Relaxed crystal structures

YAgTe2 (Cm), relaxed in r2SCAN+rVV10:
{"group": "Cm", "cell": {"a": 15.966, "b": 4.34, "c": 7.737, "beta": 113.86}, "sites": [["Y", "2a", 0, 0, 0], ["Y", "2a", 0.2604, 0, 0.316], ["Ag", "2a", 0.3359, 0, 0.7444], ["Ag", "2a", 0.5988, 0, 0.3199], ["Te", "2a", 0.1465, 0, 0.5489], ["Te", "2a", 0.4031, 0, 0.1266], ["Te", "2a", 0.6493, 0, 0.0111], ["Te", "2a", 0.8976, 0, 0.5767]]}
